Relaxed structures from a DFT study of Pb on In's site in In2O3 (Ia-3); on the In site with 6 O at 2.13 to 2.23 Å

They can include metastable forms, forms that only their symmetry keeps from distorting, and reference structures, such as a clean host or a free molecule. Many lattices were held, and may come from another functional. Learned potentials proposed many of the starting structures, and made any amorphous part.

A supercell with the defect (127 In, 192 O and 1 Pb atoms, charge +1), relaxed in r2SCAN:
320
Lattice="10.157 10.157 10.157 10.157 -10.157 -10.157 -10.157 10.157 -10.157" pbc="T T T"
O 1.339 -0.966 -18.886
In -0.007 2.546 -17.438
O 1.344 0.97 -16.645
O 3.651 -1.342 -16.194
O 1.419 3.74 -16.206
In 2.552 2.219 -15.271
In -2.546 2.885 -15.237
O 1.428 -1.335 -14.274
O 3.661 3.721 -14.262
O 4.11 -3.656 -13.895
O 6.042 -1.421 -13.894
O 0.969 1.428 -13.886
O -0.964 3.649 -13.898
O 6.419 -6.046 -13.809
O 3.735 0.965 -13.811
O -3.734 4.109 -13.811
O 6.425 4.117 -13.814
O 1.341 6.041 -13.809
In 5.103 2.566 -13.029
Pb 2.189 0 -12.696
In 7.274 0 -12.696
In -2.201 5.085 -12.698
In 2.881 5.082 -12.696
In 5.103 -2.566 -12.363
In -5.079 7.618 -12.353
In 5.079 7.618 -12.353
In -0.027 2.562 -12.341
O 6.425 -4.116 -11.579
O 3.734 -0.965 -11.581
O 1.342 4.093 -11.579
O -3.737 6.048 -11.58
O 6.42 6.046 -11.583
O 6.041 1.421 -11.498
O 4.109 3.657 -11.498
O -0.966 6.498 -11.499
O 0.968 8.732 -11.498
O 8.733 -6.42 -11.125
O 6.481 -1.346 -11.126
O 1.427 1.335 -11.119
O -1.431 3.74 -11.121
O 8.733 3.738 -11.127
O 3.651 6.417 -11.125
O -3.655 8.815 -11.126
O 6.503 8.815 -11.125
In 5.081 -5.082 -10.154
In 7.619 -2.884 -10.154
In 7.625 2.201 -10.154
In -5.08 5.078 -10.157
In -0.001 5.083 -10.152
In 5.082 5.086 -10.155
In -2.539 7.275 -10.157
In 7.618 7.275 -10.158
In -7.618 7.96 -10.159
In 2.539 7.962 -10.157
In 2.552 -2.22 -10.121
In 5.101 0.008 -10.134
In 2.551 2.904 -10.143
O 6.504 -6.42 -9.188
O 8.727 -1.34 -9.192
O 3.651 1.342 -9.198
O -3.655 3.738 -9.187
O 6.501 3.737 -9.191
O 1.426 6.417 -9.189
O -1.424 8.815 -9.189
O 8.733 8.815 -9.188
O 9.189 -8.734 -8.814
O 11.127 -6.502 -8.814
O 6.043 -3.651 -8.817
O 4.115 -1.419 -8.822
O -0.97 1.43 -8.814
O 9.189 1.424 -8.816
O 0.969 3.648 -8.819
O 11.125 3.654 -8.815
O -4.109 6.501 -8.816
O 6.049 6.504 -8.815
O -6.048 8.732 -8.811
O 4.11 8.732 -8.816
O 8.815 -4.111 -8.731
O 1.344 -0.97 -8.748
O 11.497 -0.969 -8.732
O 6.425 0.975 -8.726
O 3.74 4.115 -8.729
O -1.341 6.047 -8.732
O 8.816 6.046 -8.732
O 1.341 9.188 -8.732
O -3.739 11.125 -8.729
O 6.419 11.127 -8.734
In 10.157 -2.538 -7.961
In 5.081 2.544 -7.956
In 0.001 7.619 -7.961
In 10.157 7.615 -7.967
In 7.274 -5.078 -7.617
In 12.353 -5.073 -7.623
In 2.881 0.004 -7.615
In 7.965 -0.001 -7.614
In -2.882 5.078 -7.618
In 2.195 5.082 -7.613
In 7.275 5.079 -7.618
In 12.352 5.075 -7.622
In -7.276 10.152 -7.621
In -2.192 10.157 -7.621
In 2.882 10.157 -7.618
In 7.955 10.155 -7.627
In 5.081 -2.541 -7.271
In -0.001 2.542 -7.268
In 10.157 2.538 -7.274
In -5.077 7.612 -7.279
In 5.076 7.617 -7.275
In 0 12.695 -7.274
O 8.815 -6.047 -6.501
O 6.418 -0.968 -6.506
O 1.339 0.966 -6.507
O 11.498 0.97 -6.503
O -1.341 4.111 -6.503
O 8.815 4.11 -6.504
O 3.737 6.047 -6.503
O -3.733 9.182 -6.509
O 6.421 9.19 -6.503
O 1.34 11.126 -6.503
O 11.125 -3.654 -6.42
O 9.188 -1.426 -6.42
O 4.109 1.424 -6.424
O 6.048 3.655 -6.419
O 0.967 6.504 -6.42
O 11.126 6.509 -6.416
O -0.969 8.733 -6.42
O 9.186 8.727 -6.421
O -6.043 11.576 -6.413
O 4.11 11.581 -6.42
O -4.114 13.808 -6.418
O 6.046 13.812 -6.421
O 3.652 -1.342 -6.056
O 6.505 -3.738 -6.046
O 13.812 -1.342 -6.047
O 8.732 1.342 -6.046
O 1.425 3.736 -6.049
O 11.583 3.74 -6.046
O -3.656 6.421 -6.045
O 6.501 6.419 -6.048
O 3.656 8.816 -6.046
O -1.43 11.497 -6.043
O 8.73 11.502 -6.05
O 1.423 13.893 -6.046
In 5.077 -5.078 -5.078
In 10.153 -5.071 -5.081
In 12.696 -2.881 -5.079
In 7.617 -2.195 -5.078
In 0 0 -5.076
In 5.079 0 -5.078
In 10.157 0 -5.078
In 2.539 2.196 -5.077
In 12.696 2.195 -5.079
In -2.539 2.882 -5.077
In 7.617 2.881 -5.079
In 0.001 5.079 -5.078
In 5.076 5.078 -5.078
In 10.156 5.074 -5.083
In 2.54 7.275 -5.078
In 12.709 7.253 -5.093
In -2.533 7.957 -5.081
In 7.608 7.959 -5.083
In -5.056 10.148 -5.102
In 0.001 10.157 -5.078
In 5.077 10.158 -5.079
In 10.133 10.158 -5.106
In 2.539 12.353 -5.078
In -2.538 13.041 -5.082
O 8.733 -3.738 -4.109
O 1.426 -1.341 -4.111
O 11.581 -1.343 -4.11
O 6.502 1.341 -4.11
O 3.654 3.737 -4.11
O 13.809 3.739 -4.11
O -1.424 6.42 -4.108
O 8.726 6.417 -4.114
O 1.423 8.816 -4.11
O -3.676 11.503 -4.109
O 6.508 11.496 -4.108
O 3.655 13.894 -4.11
O 4.111 -3.653 -3.738
O 14.267 -3.661 -3.737
O 6.047 -1.425 -3.738
O 16.203 -1.425 -3.737
O 8.815 -0.97 -3.654
O 3.737 0.967 -3.656
O 13.894 0.97 -3.653
O 0.969 1.425 -3.738
O 11.126 1.424 -3.738
O -0.968 3.653 -3.738
O 9.191 3.658 -3.736
O 6.42 4.109 -3.655
O 1.341 6.046 -3.654
O 11.5 6.064 -3.656
O 4.111 6.504 -3.737
O 6.054 8.733 -3.736
O -1.347 9.189 -3.654
O 8.83 9.192 -3.654
O 3.739 11.125 -3.653
O 0.968 11.581 -3.737
O -0.971 13.809 -3.738
O 1.341 16.203 -3.655
In 10.157 -2.537 -2.882
In 5.078 2.539 -2.882
In 15.236 2.539 -2.882
In 0.002 7.617 -2.882
In 10.131 7.595 -2.895
In 5.078 12.696 -2.882
In 2.197 0 -2.539
In 7.274 0 -2.539
In 12.354 0 -2.539
In 17.431 0 -2.539
In -2.19 5.075 -2.54
In 2.882 5.078 -2.539
In 7.956 5.072 -2.538
In 13.038 5.075 -2.54
In 2.196 10.157 -2.539
In 7.273 10.157 -2.539
In -2.19 15.239 -2.539
In 2.882 15.235 -2.539
In 0 2.539 -2.196
In 10.157 2.537 -2.197
In 5.077 7.618 -2.196
In 0.001 12.696 -2.197
O 3.737 -0.967 -1.422
O 13.894 -0.97 -1.425
O 8.815 0.969 -1.424
O 1.341 4.111 -1.424
O 11.498 4.115 -1.426
O 6.423 6.048 -1.424
O 11.125 8.729 -1.35
O 3.739 9.189 -1.425
O -1.347 11.125 -1.424
O 8.83 11.122 -1.424
O 1.341 14.267 -1.424
O 6.046 1.425 -1.34
O 16.202 1.426 -1.341
O 4.11 3.654 -1.341
O 14.267 3.661 -1.342
O -0.971 6.505 -1.341
O 9.192 6.508 -1.337
O 0.968 8.733 -1.341
O 6.054 11.581 -1.342
O 4.111 13.81 -1.341
O -0.968 16.66 -1.34
O 0.968 18.889 -1.34
O 1.425 1.342 -0.968
O 11.581 1.344 -0.969
O 8.733 3.738 -0.97
O 3.655 6.42 -0.968
O 13.818 6.436 -0.973
O 6.508 8.817 -0.97
O 1.423 11.499 -0.969
O 3.654 16.577 -0.968
In -0.001 0 -0.004
In 5.079 0 0
In 10.157 0 0
In 15.235 0 -0.001
In 7.618 2.195 0
In 17.774 2.197 -0.002
In 2.54 2.883 -0.001
In 12.696 2.881 0
In 0 5.079 -0.001
In 5.077 5.078 0
In 10.153 5.072 0.002
In 7.611 7.271 0.002
In 2.539 7.961 0
In 0.002 10.157 0
In 5.077 10.156 0
In 10.132 10.155 0.027
In 7.609 12.355 0.004
In 2.539 13.039 -0.001
In 0.001 15.235 -0.001
O 3.653 1.342 0.976
O 13.812 1.342 0.969
O 6.505 3.738 0.967
O 1.423 6.42 0.968
O 11.576 6.416 0.97
O 8.73 8.812 0.971
O 3.656 11.499 0.968
O 1.425 16.578 0.971
O 9.189 1.426 1.342
O 11.126 3.655 1.341
O 6.046 6.502 1.342
O 4.11 8.732 1.341
O 3.737 4.108 1.426
O 13.893 4.112 1.422
O 8.815 6.047 1.422
O 6.421 11.124 1.425
O 3.737 14.267 1.424
In 5.081 2.541 2.191
In 15.235 2.539 2.196
In 10.15 7.611 2.203
In 5.076 12.696 2.197
In 7.274 5.078 2.539
In 12.353 5.072 2.545
In 2.882 10.157 2.539
In 7.955 10.159 2.548
In 5.077 7.618 2.882
O 8.815 4.111 3.652
O 3.736 6.045 3.656
O 13.894 6.048 3.652
O 11.126 6.502 3.736
O 9.189 8.735 3.735
O 6.419 9.187 3.656
O 4.11 11.581 3.737
O 6.049 13.809 3.736
O 3.74 16.199 3.65
O 6.504 6.42 4.108
O 8.733 11.499 4.11
In 5.082 5.083 5.075
In 10.157 5.078 5.08
In 12.697 7.275 5.08
In 7.617 7.961 5.08
In 5.078 10.157 5.079
In 5.083 15.227 5.076
O 8.733 6.42 6.046
O 6.503 11.499 6.047
O 8.815 9.188 6.502
In 10.158 7.618 7.274
O 8.815 11.126 8.733

The perfect crystal (In2O3), relaxed in r2SCAN with the lattice held:
{"group": "Ia-3", "cell": {"a": 10.157}, "sites": [["In", "8a", 0, 0, 0], ["In", "24d", 0, 0.25, 0.2839], ["O", "48e", 0.0954, 0.1401, 0.6322]]}
